Relaxed structures from a DFT study of these cases:
- tricarbonyl(trimethylenemethane)ruthenium adsorbed on a full inhibitor layer of ethanethiol (bound by EtSH → C2H5S* + ½ H2; 6.1 per nm²) on bare Cu(111)
- the reaction [C2H5S]* + Ru(tmm)(CO)3 → [C2H5S]Ru(tmm)(CO)2* + CO (Ru(tmm)(CO)3 = tricarbonyl(trimethylenemethane)ruthenium) at a full inhibitor layer of ethanethiol (bound by EtSH → C2H5S* + ½ H2; 6.1 per nm²) on bare Cu(111)
- the reaction Ru(tmm)(CO)3 → Ru(tmm)(CO)2* + CO* (Ru(tmm)(CO)3 = tricarbonyl(trimethylenemethane)ruthenium) at a full inhibitor layer of ethanethiol (bound by EtSH → C2H5S* + ½ H2; 6.1 per nm²) on bare Cu(111)
- tricarbonyl(trimethylenemethane)ruthenium adsorbed on a full inhibitor layer of ethanethiol (bound by EtSH → C2H5S* + ½ H2; 6.1 per nm²), less one molecule per cell, on bare Cu(111)
- the reaction Ru(tmm)(CO)3 → Ru(tmm)(CO)2* + CO* (Ru(tmm)(CO)3 = tricarbonyl(trimethylenemethane)ruthenium) at a full inhibitor layer of ethanethiol (bound by EtSH → C2H5S* + ½ H2; 6.1 per nm²), less one molecule per cell, on bare Cu(111)
- the reaction [C2H5S]* + Ru(tmm)(CO)3 → [C2H5S]Ru(tmm)(CO)2* + CO (Ru(tmm)(CO)3 = tricarbonyl(trimethylenemethane)ruthenium) at a full inhibitor layer of ethanethiol (bound by EtSH → C2H5S* + ½ H2; 6.1 per nm²), less one molecule per cell, on bare Cu(111)

They can include metastable forms and reference structures, such as a clean host or a free molecule. Learned potentials proposed many of the starting structures, and made any amorphous part.

A slab (C23Cu108H46O3RuS8), relaxed in r2SCAN+rVV10 with the first 54 atoms held:
189
Lattice="13.0813 0 0 -6.5407 11.3288 0 0 0 27.5" pbc="T T F"
Cu 2.907 0 6
Cu 7.267 0 6
Cu 11.628 0 6
Cu 0.727 1.259 6
Cu 5.087 1.259 6
Cu 9.448 1.259 6
Cu -1.454 2.518 6
Cu 2.907 2.518 6
Cu 7.267 2.518 6
Cu 0.727 3.776 6
Cu 5.087 3.776 6
Cu 9.448 3.776 6
Cu -1.454 5.035 6
Cu 2.907 5.035 6
Cu 7.267 5.035 6
Cu -3.634 6.294 6
Cu 0.727 6.294 6
Cu 5.087 6.294 6
Cu -1.454 7.553 6
Cu 2.907 7.553 6
Cu 7.267 7.553 6
Cu -3.634 8.811 6
Cu 0.727 8.811 6
Cu 5.087 8.811 6
Cu -5.814 10.07 6
Cu -1.453 10.07 6
Cu 2.907 10.07 6
Cu 1.454 0 8.055
Cu 5.814 0 8.055
Cu 10.174 0 8.055
Cu -0.727 1.259 8.055
Cu 3.634 1.259 8.055
Cu 7.994 1.259 8.055
Cu 1.454 2.518 8.055
Cu 5.814 2.518 8.055
Cu 10.174 2.518 8.055
Cu -0.727 3.776 8.055
Cu 3.634 3.776 8.055
Cu 7.994 3.776 8.055
Cu -2.907 5.035 8.055
Cu 1.454 5.035 8.055
Cu 5.814 5.035 8.055
Cu -0.727 6.294 8.055
Cu 3.634 6.294 8.055
Cu 7.994 6.294 8.055
Cu -2.907 7.553 8.055
Cu 1.454 7.553 8.055
Cu 5.814 7.553 8.055
Cu -5.087 8.811 8.055
Cu -0.727 8.811 8.055
Cu 3.634 8.811 8.055
Cu -2.907 10.07 8.055
Cu 1.454 10.07 8.055
Cu 5.814 10.07 8.055
Cu 2.164 1.245 10.133
Cu 10.888 1.24 10.083
Cu 6.515 1.265 10.115
Cu 0.023 2.528 10.069
Cu 4.344 2.512 10.102
Cu 8.718 2.523 10.081
Cu 2.165 3.751 10.114
Cu 6.537 3.751 10.097
Cu 10.86 3.78 10.08
Cu -0.019 5.029 10.127
Cu 4.354 5.024 10.111
Cu 8.694 4.994 10.128
Cu -2.174 6.292 10.119
Cu 2.16 6.308 10.102
Cu 6.544 6.28 10.105
Cu -0.002 7.537 10.139
Cu 4.365 7.526 10.096
Cu 8.72 7.521 10.085
Cu -2.188 8.796 10.128
Cu 2.175 8.812 10.132
Cu 6.531 8.79 10.139
Cu -4.362 10.048 10.089
Cu -0.007 10.053 10.089
Cu 4.371 10.068 10.096
Cu -2.187 11.315 10.092
Cu 2.197 11.323 10.107
Cu 6.543 11.317 10.109
Cu -1.441 2.577 11.959
Cu 9.468 1.301 12.126
Cu 7.279 2.493 12.136
Cu 5.096 3.728 12.138
Cu 2.912 5.029 12.081
Cu 7.282 4.993 12.141
Cu 9.442 6.212 12.091
Cu 2.93 7.498 12.144
Cu -3.637 8.763 12.14
Cu 5.08 8.817 12.137
Cu -5.822 10.113 12.143
Cu -1.481 10.109 12.127
Cu -3.663 11.276 12.112
Cu 0.729 11.32 12.069
Cu 5.108 1.237 12.169
Cu 0.716 1.292 12.168
Cu 2.895 2.563 12.179
Cu 0.724 3.789 12.222
Cu -1.548 4.975 12.163
Cu 0.733 6.315 12.199
Cu 5.095 6.322 12.166
Cu -1.506 7.45 12.215
Cu 7.289 7.471 12.157
Cu 0.78 8.822 12.175
Cu 2.918 10.157 12.168
Cu 5.093 11.323 12.155
S 3.637 1.325 13.917
S 8.727 2.505 13.894
S 5.832 5.096 13.944
S -0.716 8.772 13.867
S 3.483 8.815 13.93
S 7.962 8.835 13.905
S 12.24 1.285 13.973
S 0.9 5.106 14.094
Cu 10.938 3.214 14.15
H 3.053 6.056 14.672
H 7.511 0.63 14.756
H 3.059 4.298 14.811
C 2.486 5.198 15.04
H 7.561 6.36 15.04
H 5.455 7.92 14.971
H 0.892 0.103 15.097
H 5.464 2.382 15.079
H 5.42 9.682 15.059
C 8.146 1.381 15.235
C 4.827 8.779 15.213
H -3.272 9.733 15.155
H 1.599 2.473 15.272
C -2.084 4.568 15.311
H 7.785 4.613 15.267
C 7.056 5.427 15.301
H -3.357 7.966 15.275
C -3.939 8.887 15.334
H 9.854 0.074 15.354
C 4.549 1.903 15.428
H -0.049 7.109 15.428
C 0.194 0.864 15.451
C -0.386 8.138 15.573
H 1.559 9.043 15.743
H -1.217 11.266 15.818
H 7.526 1.994 15.892
H 3.92 2.662 15.898
C 9.283 0.744 16
C 0.9 2.075 16.006
O -2.254 5.48 16.012
H -1.355 8.125 16.076
H 12.587 0.423 16.177
H 0.187 2.863 16.253
C 0.63 8.981 16.31
C 4.804 0.734 16.352
H 9.964 1.502 16.394
C 2.212 5.33 16.527
H 0.266 9.993 16.486
C 6.341 5.511 16.634
H 5.578 6.29 16.622
C 4.265 8.695 16.616
C -4.692 9.008 16.645
H -5.35 9.878 16.648
H 3.866 0.327 16.736
H 1.705 6.272 16.748
H 3.655 7.799 16.748
H 8.886 0.174 16.845
H 7.782 8.122 16.836
H 1.445 1.806 16.917
H 1.587 4.517 16.899
H 5.859 4.564 16.885
H 3.652 9.562 16.858
H 3.156 5.318 17.08
H 5.418 1.046 17.203
H 0.85 8.533 17.285
H 5.09 8.654 17.334
H 7.057 5.741 17.428
H -3.987 9.123 17.473
C 8.93 3.692 18.079
H -0.457 6.528 18.134
H -2.817 7.324 18.105
C -1.578 2.846 18.221
O 7.919 3.144 18.165
Ru -2.457 4.509 18.176
O 11.989 1.826 18.446
C -0.748 5.798 18.882
C -3.049 6.579 18.857
H 9.055 6.644 19.319
H 0.055 5.254 19.363
C -1.983 5.963 19.567
C -2.398 4.781 20.295
H -1.64 4.191 20.796
H 9.71 4.784 20.769

A slab (C23Cu108H46O3RuS8), relaxed in r2SCAN+rVV10 with the first 54 atoms held:
189
Lattice="13.0813 0 0 -6.5407 11.3288 0 0 0 27.5" pbc="T T F"
Cu 2.907 0 6
Cu 7.267 0 6
Cu 11.628 0 6
Cu 0.727 1.259 6
Cu 5.087 1.259 6
Cu 9.448 1.259 6
Cu -1.454 2.518 6
Cu 2.907 2.518 6
Cu 7.267 2.518 6
Cu 0.727 3.776 6
Cu 5.087 3.776 6
Cu 9.448 3.776 6
Cu -1.454 5.035 6
Cu 2.907 5.035 6
Cu 7.267 5.035 6
Cu -3.634 6.294 6
Cu 0.727 6.294 6
Cu 5.087 6.294 6
Cu -1.454 7.553 6
Cu 2.907 7.553 6
Cu 7.267 7.553 6
Cu -3.634 8.811 6
Cu 0.727 8.811 6
Cu 5.087 8.811 6
Cu -5.814 10.07 6
Cu -1.453 10.07 6
Cu 2.907 10.07 6
Cu 1.454 0 8.055
Cu 5.814 0 8.055
Cu 10.174 0 8.055
Cu -0.727 1.259 8.055
Cu 3.634 1.259 8.055
Cu 7.994 1.259 8.055
Cu 1.454 2.518 8.055
Cu 5.814 2.518 8.055
Cu 10.174 2.518 8.055
Cu -0.727 3.776 8.055
Cu 3.634 3.776 8.055
Cu 7.994 3.776 8.055
Cu -2.907 5.035 8.055
Cu 1.454 5.035 8.055
Cu 5.814 5.035 8.055
Cu -0.727 6.294 8.055
Cu 3.634 6.294 8.055
Cu 7.994 6.294 8.055
Cu -2.907 7.553 8.055
Cu 1.454 7.553 8.055
Cu 5.814 7.553 8.055
Cu -5.087 8.811 8.055
Cu -0.727 8.811 8.055
Cu 3.634 8.811 8.055
Cu -2.907 10.07 8.055
Cu 1.454 10.07 8.055
Cu 5.814 10.07 8.055
Cu 8.726 0.015 10.095
Cu 2.199 1.238 10.089
Cu 10.878 1.245 10.102
Cu 6.504 1.268 10.094
Cu 0.016 2.525 10.073
Cu 4.351 2.529 10.09
Cu 8.704 2.54 10.081
Cu 10.872 3.733 10.128
Cu 2.168 3.754 10.099
Cu 6.538 3.766 10.095
Cu -0.042 5.021 10.147
Cu 4.358 5.044 10.106
Cu 8.7 4.999 10.135
Cu -2.182 6.263 10.108
Cu 2.155 6.303 10.101
Cu 6.541 6.298 10.121
Cu 0.006 7.522 10.126
Cu 4.359 7.546 10.112
Cu 8.718 7.505 10.102
Cu -2.183 8.788 10.113
Cu 2.172 8.818 10.124
Cu 6.531 8.785 10.143
Cu -0.005 10.048 10.068
Cu -4.359 10.054 10.102
Cu 4.369 10.074 10.117
Cu -2.179 11.303 10.087
Cu 6.53 11.294 10.115
Cu 7.232 0.005 12.047
Cu 0.804 1.237 12.047
Cu 5.044 1.245 12.137
Cu 9.402 1.383 12.116
Cu -1.32 2.459 12.071
Cu 7.199 2.484 12.122
Cu 5.079 3.75 12.132
Cu 2.914 5.033 12.072
Cu 7.258 5.019 12.144
Cu 2.872 7.496 12.141
Cu -3.627 8.754 12.105
Cu -1.446 10.099 12.128
Cu 2.872 10.208 12.127
Cu 11.645 0.031 12.206
Cu 2.919 2.568 12.157
Cu 0.753 3.756 12.199
Cu -1.56 4.926 12.207
Cu 9.443 6.191 12.162
Cu 0.719 6.267 12.218
Cu 5.08 6.365 12.172
Cu -1.476 7.437 12.162
Cu 7.324 7.506 12.21
Cu 0.735 8.82 12.152
Cu 5.094 8.853 12.168
Cu -5.79 10.102 12.175
Cu -3.612 11.25 12.153
Cu 10.328 3.332 13.747
C -2.778 5.309 13.768
S 3.538 8.784 13.839
S 5.773 5.097 13.929
S -0.774 8.765 13.88
S 3.419 1.244 13.953
S 7.459 8.864 14.038
S 11.607 1.365 14.139
S 8.337 2.354 14.058
S 0.807 4.998 14.111
H 7.427 0.242 14.655
H 0.663 2.345 14.701
H 3.023 5.781 14.702
H 9.189 0.212 14.786
H 0.67 0.574 14.831
H 2.914 4.022 14.777
O -2.755 5.829 14.835
H -3.547 9.826 14.823
C 8.297 0.787 15.034
H 5.47 2.043 14.962
C 2.404 4.95 15.045
H -3.546 8.061 14.992
H 5.299 0.275 15.085
C 0.105 1.482 15.065
C -4.137 8.965 15.143
C 4.783 1.229 15.208
H 7.795 4.707 15.178
H 7.321 6.42 15.193
C 6.963 5.396 15.321
H 0.69 7.506 15.277
H 5.055 7.641 15.293
H 1.102 9.234 15.317
C 0.283 8.515 15.381
C 4.213 8.303 15.498
H 5.389 10.077 15.756
H 3.416 7.737 15.986
C 4.623 9.52 16.296
C 8.206 1.056 16.52
H 9.865 4.031 16.515
C 2.147 5.023 16.537
H 3.776 10.183 16.483
C 4.19 1.377 16.596
C -0.138 1.57 16.562
C -0.548 8.679 16.636
C -4.589 9.103 16.584
H 3.658 2.325 16.698
H -0.699 2.533 16.728
H 5.923 4.147 16.748
C 6.285 5.174 16.656
H -1.045 5.31 16.694
H -1.364 7.955 16.66
H -0.975 9.683 16.7
H -5.174 10.014 16.731
H 3.488 0.568 16.809
H 7.371 1.719 16.757
H 5.434 5.846 16.792
H 1.653 5.957 16.814
H 12.361 0.726 16.923
H 9.124 1.519 16.886
H 1.507 4.204 16.874
H 7.876 8.254 16.89
H 8.061 0.116 17.064
H 0.816 1.607 17.087
H 3.094 4.964 17.083
H -3.718 9.143 17.244
H 5.034 9.209 17.262
H 4.98 1.347 17.352
H 6.999 5.357 17.464
H 0.076 8.519 17.521
C 9.847 4.006 17.599
C -1.152 5.25 17.773
H 8.932 3.648 18.056
C -2.415 4.91 18.332
H -0.469 5.85 18.362
Ru -1.368 3.139 18.527
C 10.927 1.576 19.238
C 0.255 3.049 19.484
O 10.39 0.666 19.694
C -2.35 4.594 19.745
O 1.223 3.063 20.106
H 9.835 4.232 20.234
H -1.679 5.168 20.372

A slab (C16Cu108H40S8), relaxed in r2SCAN+rVV10 with the first 54 atoms held:
172
Lattice="13.0813 0 0 -6.5407 11.3288 0 0 0 25" pbc="T T F"
Cu 2.907 0 6
Cu 7.267 0 6
Cu 11.628 0 6
Cu 0.727 1.259 6
Cu 5.087 1.259 6
Cu 9.448 1.259 6
Cu -1.454 2.518 6
Cu 2.907 2.518 6
Cu 7.267 2.518 6
Cu 0.727 3.776 6
Cu 5.087 3.776 6
Cu 9.448 3.776 6
Cu -1.454 5.035 6
Cu 2.907 5.035 6
Cu 7.267 5.035 6
Cu -3.634 6.294 6
Cu 0.727 6.294 6
Cu 5.087 6.294 6
Cu -1.454 7.553 6
Cu 2.907 7.553 6
Cu 7.267 7.553 6
Cu -3.634 8.811 6
Cu 0.727 8.811 6
Cu 5.087 8.811 6
Cu -5.814 10.07 6
Cu -1.453 10.07 6
Cu 2.907 10.07 6
Cu 1.454 0 8.056
Cu 5.814 0 8.056
Cu 10.174 0 8.056
Cu -0.727 1.259 8.056
Cu 3.634 1.259 8.056
Cu 7.994 1.259 8.056
Cu 1.454 2.518 8.056
Cu 5.814 2.518 8.056
Cu 10.174 2.518 8.056
Cu -0.727 3.776 8.056
Cu 3.634 3.776 8.056
Cu 7.994 3.776 8.056
Cu -2.907 5.035 8.056
Cu 1.454 5.035 8.056
Cu 5.814 5.035 8.056
Cu -0.727 6.294 8.056
Cu 3.634 6.294 8.056
Cu 7.994 6.294 8.056
Cu -2.907 7.553 8.056
Cu 1.454 7.553 8.056
Cu 5.814 7.553 8.056
Cu -5.087 8.811 8.056
Cu -0.727 8.811 8.056
Cu 3.634 8.811 8.056
Cu -2.907 10.07 8.056
Cu 1.454 10.07 8.056
Cu 5.814 10.07 8.056
Cu 2.17 1.242 10.125
Cu 6.512 1.264 10.105
Cu 10.899 1.25 10.121
Cu -0.003 2.517 10.118
Cu 4.351 2.524 10.093
Cu 8.707 2.517 10.086
Cu 2.165 3.737 10.11
Cu 6.54 3.754 10.108
Cu 10.898 3.75 10.103
Cu -0.003 5.02 10.101
Cu 4.363 5.031 10.103
Cu 8.688 5.017 10.11
Cu -2.171 6.303 10.095
Cu 2.164 6.3 10.103
Cu 6.538 6.304 10.116
Cu 0.004 7.523 10.133
Cu 4.357 7.535 10.11
Cu 8.708 7.535 10.076
Cu -2.18 8.798 10.123
Cu 2.166 8.802 10.122
Cu 6.526 8.799 10.138
Cu -4.361 10.072 10.104
Cu 0 10.056 10.07
Cu 4.359 10.054 10.097
Cu -2.179 11.309 10.084
Cu 2.19 11.326 10.093
Cu 6.543 11.302 10.108
Cu 7.245 0.001 12.069
Cu 5.066 1.247 12.133
Cu 0.761 1.254 12.138
Cu 9.444 1.281 12.139
Cu 5.098 3.735 12.146
Cu 9.445 3.807 12.139
Cu -1.492 5.038 12.095
Cu 2.918 5.017 12.066
Cu 9.45 6.26 12.096
Cu -3.626 8.768 12.099
Cu -1.437 10.105 12.129
Cu 2.856 10.145 12.129
Cu 5.064 11.263 12.121
Cu 7.226 2.475 12.188
Cu -1.475 2.602 12.175
Cu 2.932 2.555 12.171
Cu 0.74 3.763 12.201
Cu 7.268 5.022 12.163
Cu 0.722 6.272 12.206
Cu 5.091 6.324 12.169
Cu -1.485 7.474 12.21
Cu 2.877 7.48 12.152
Cu 7.315 7.513 12.193
Cu 0.722 8.816 12.155
Cu 5.097 8.802 12.157
Cu -5.778 10.088 12.178
Cu -3.597 11.261 12.153
S -0.729 1.27 13.828
S 3.586 8.748 13.858
S -0.76 8.793 13.928
S 3.313 1.226 13.978
S 8.579 2.301 13.99
S 5.697 5.061 13.963
S 7.46 8.818 14.042
S 0.679 5.007 14.104
H 2.89 5.796 14.708
H 7.695 0.195 14.766
H 2.791 4.036 14.777
H -3.489 9.667 14.807
H 5.4 2.057 14.888
H -3.557 7.903 14.919
H 5.293 0.283 14.979
H 7.815 4.59 15.03
C 2.274 4.96 15.044
H 9.434 0.331 15.067
C 8.479 0.855 15.146
C 4.751 1.217 15.15
H 7.377 6.314 15.12
H 0.882 7.535 15.125
C -4.111 8.824 15.112
H 0.791 2.409 15.267
C 7.011 5.294 15.251
H 5.144 7.625 15.287
C 0.393 8.486 15.345
H 1.142 9.279 15.325
C 0.061 1.621 15.457
C 4.277 8.249 15.504
H 0.594 0.708 15.733
H 5.343 10.097 15.789
H 3.504 7.642 15.982
H -1.504 2.934 16.142
C 4.636 9.466 16.33
C -0.982 2.033 16.474
C 2.01 5.028 16.537
H 11.362 1.242 16.622
C 4.227 1.315 16.57
C 8.197 1.327 16.557
H 7.252 1.872 16.604
C 6.427 5.061 16.631
H -1.123 7.647 16.633
C -0.382 8.448 16.646
C -4.525 8.94 16.567
H 3.749 10.057 16.566
H 3.675 2.246 16.721
H 6.017 4.052 16.718
H -5.07 9.869 16.745
H 3.554 0.485 16.796
H 5.625 5.77 16.849
H 1.489 5.948 16.81
H -0.901 9.393 16.823
H 8.986 1.991 16.913
H 1.396 4.187 16.868
H 7.912 8.109 16.865
H 2.959 4.995 17.083
H 8.133 0.472 17.239
H -3.639 8.933 17.209
H 5.053 1.287 17.287
H 5.099 9.153 17.271
H -0.506 2.241 17.437
H 7.206 5.178 17.39
H 0.299 8.271 17.484

A slab (C23Cu108H46O3RuS8), relaxed in r2SCAN+rVV10 with the first 54 atoms held:
189
Lattice="13.0813 0 0 -6.5407 11.3288 0 0 0 27.5" pbc="T T F"
Cu 2.907 0 6
Cu 7.267 0 6
Cu 11.628 0 6
Cu 0.727 1.259 6
Cu 5.087 1.259 6
Cu 9.448 1.259 6
Cu -1.454 2.518 6
Cu 2.907 2.518 6
Cu 7.267 2.518 6
Cu 0.727 3.776 6
Cu 5.087 3.776 6
Cu 9.448 3.776 6
Cu -1.454 5.035 6
Cu 2.907 5.035 6
Cu 7.267 5.035 6
Cu -3.634 6.294 6
Cu 0.727 6.294 6
Cu 5.087 6.294 6
Cu -1.454 7.553 6
Cu 2.907 7.553 6
Cu 7.267 7.553 6
Cu -3.634 8.811 6
Cu 0.727 8.811 6
Cu 5.087 8.811 6
Cu -5.814 10.07 6
Cu -1.453 10.07 6
Cu 2.907 10.07 6
Cu 1.454 0 8.055
Cu 5.814 0 8.055
Cu 10.174 0 8.055
Cu -0.727 1.259 8.055
Cu 3.634 1.259 8.055
Cu 7.994 1.259 8.055
Cu 1.454 2.518 8.055
Cu 5.814 2.518 8.055
Cu 10.174 2.518 8.055
Cu -0.727 3.776 8.055
Cu 3.634 3.776 8.055
Cu 7.994 3.776 8.055
Cu -2.907 5.035 8.055
Cu 1.454 5.035 8.055
Cu 5.814 5.035 8.055
Cu -0.727 6.294 8.055
Cu 3.634 6.294 8.055
Cu 7.994 6.294 8.055
Cu -2.907 7.553 8.055
Cu 1.454 7.553 8.055
Cu 5.814 7.553 8.055
Cu -5.087 8.811 8.055
Cu -0.727 8.811 8.055
Cu 3.634 8.811 8.055
Cu -2.907 10.07 8.055
Cu 1.454 10.07 8.055
Cu 5.814 10.07 8.055
Cu 8.727 0.001 10.13
Cu 2.17 1.239 10.129
Cu 6.526 1.243 10.13
Cu 10.9 1.257 10.129
Cu -0.003 2.508 10.086
Cu 4.357 2.512 10.093
Cu 8.709 2.52 10.085
Cu 2.187 3.757 10.101
Cu 6.536 3.754 10.122
Cu 10.9 3.754 10.112
Cu 0.012 5.033 10.093
Cu 4.356 5.023 10.124
Cu 8.696 5.008 10.138
Cu -2.182 6.29 10.065
Cu 2.183 6.289 10.096
Cu 6.533 6.274 10.104
Cu 0.019 7.548 10.118
Cu 4.352 7.541 10.088
Cu 8.708 7.536 10.079
Cu -2.212 8.8 10.109
Cu 2.172 8.818 10.124
Cu 6.532 8.797 10.129
Cu -4.37 10.056 10.11
Cu -0.011 10.072 10.086
Cu 4.356 10.073 10.096
Cu -2.187 11.297 10.087
Cu 6.543 11.3 10.106
Cu 5.064 1.206 12.121
Cu 0.727 1.263 12.142
Cu 5.08 3.7 12.146
Cu 0.723 3.769 12.102
Cu 2.938 5.041 12.135
Cu -1.442 5.075 12.091
Cu -3.606 6.267 12.099
Cu 5.069 6.366 12.13
Cu -1.467 7.518 12.097
Cu 2.884 7.543 12.124
Cu 7.282 7.487 12.121
Cu 5.111 8.82 12.124
Cu -1.51 9.989 12.134
Cu -3.635 11.253 12.141
Cu 5.096 11.317 12.142
Cu 9.461 1.318 12.154
Cu 7.231 2.462 12.159
Cu -1.429 2.618 12.182
Cu 2.89 2.554 12.151
Cu 9.502 3.811 12.183
Cu 7.307 5.02 12.206
Cu 0.71 6.357 12.185
Cu -3.628 8.74 12.184
Cu 0.712 8.824 12.165
Cu -5.812 10.091 12.186
Cu 2.923 10.156 12.183
Cu 0.749 11.328 12.161
S -0.75 1.324 13.934
S 3.581 1.296 13.905
S 5.704 5.034 13.863
S 1.56 5.152 13.916
S 3.722 8.907 13.909
S -0.05 10.115 13.929
S 8.586 2.576 13.967
S -5.038 8.905 13.968
H 8.422 0.392 14.941
H -0.325 6.614 14.933
H 5.671 0.878 15.021
H -1.753 7.772 14.956
H 5.182 2.57 15.115
C -2.234 5.658 15.124
H 3.384 6.228 15.063
H 5.247 10.328 15.077
H -3.736 10.55 15.125
H 1.159 0.698 15.236
H 10.028 1.1 15.204
C 4.838 1.547 15.245
H 0.977 2.446 15.168
C -1.363 6.785 15.179
C 8.953 1.292 15.251
C 0.443 1.51 15.344
H -0.609 4.244 15.303
H 0.686 8.255 15.268
H 5.634 8.622 15.305
C 4.827 9.351 15.328
C 2.475 5.74 15.417
H 9.056 6.841 15.376
C 0.727 9.331 15.413
C -4.109 9.571 15.43
H 1.774 9.621 15.378
C -1.651 4.425 15.537
H 10.787 3.556 15.594
H 7.109 4.269 15.63
C 6.185 4.847 15.644
C 9.52 5.887 15.586
H -3.248 8.919 15.588
H 8.863 5.032 15.655
H 3.319 3.805 15.765
H 6.932 6.866 15.763
H 1.842 6.486 15.903
H 5.412 4.24 16.113
C 2.758 4.559 16.316
C 6.31 6.183 16.339
H 5.33 6.644 16.471
H 7.181 10.2 16.458
C 4.254 1.278 16.618
C 8.516 1.776 16.618
H 7.439 1.957 16.648
C -0.252 1.48 16.69
H 1.833 4.098 16.67
C 4.104 9.359 16.658
H -1.017 9.52 16.678
C -4.991 9.636 16.659
C 0.044 9.769 16.689
H 3.384 10.177 16.722
H 4.052 0.216 16.759
H 12.217 0.583 16.809
H 3.325 1.826 16.782
H -0.893 2.348 16.84
H 3.569 8.422 16.834
H 0.139 10.846 16.839
H 9.02 2.705 16.892
H 7.804 8.64 17.002
H 3.332 4.869 17.195
Ru -1.973 5.939 17.18
H 6.762 6.05 17.328
H 8.758 1.031 17.383
H 4.967 1.584 17.391
H 0.499 1.475 17.487
H 0.5 9.263 17.546
H 4.83 9.488 17.467
H -4.457 10.129 17.476
C -0.239 5.898 17.976
C -2.475 7.548 18.075
C 10.254 4.762 18.417
O 0.802 5.917 18.456
O -2.749 8.503 18.646
O 9.734 4.052 19.151
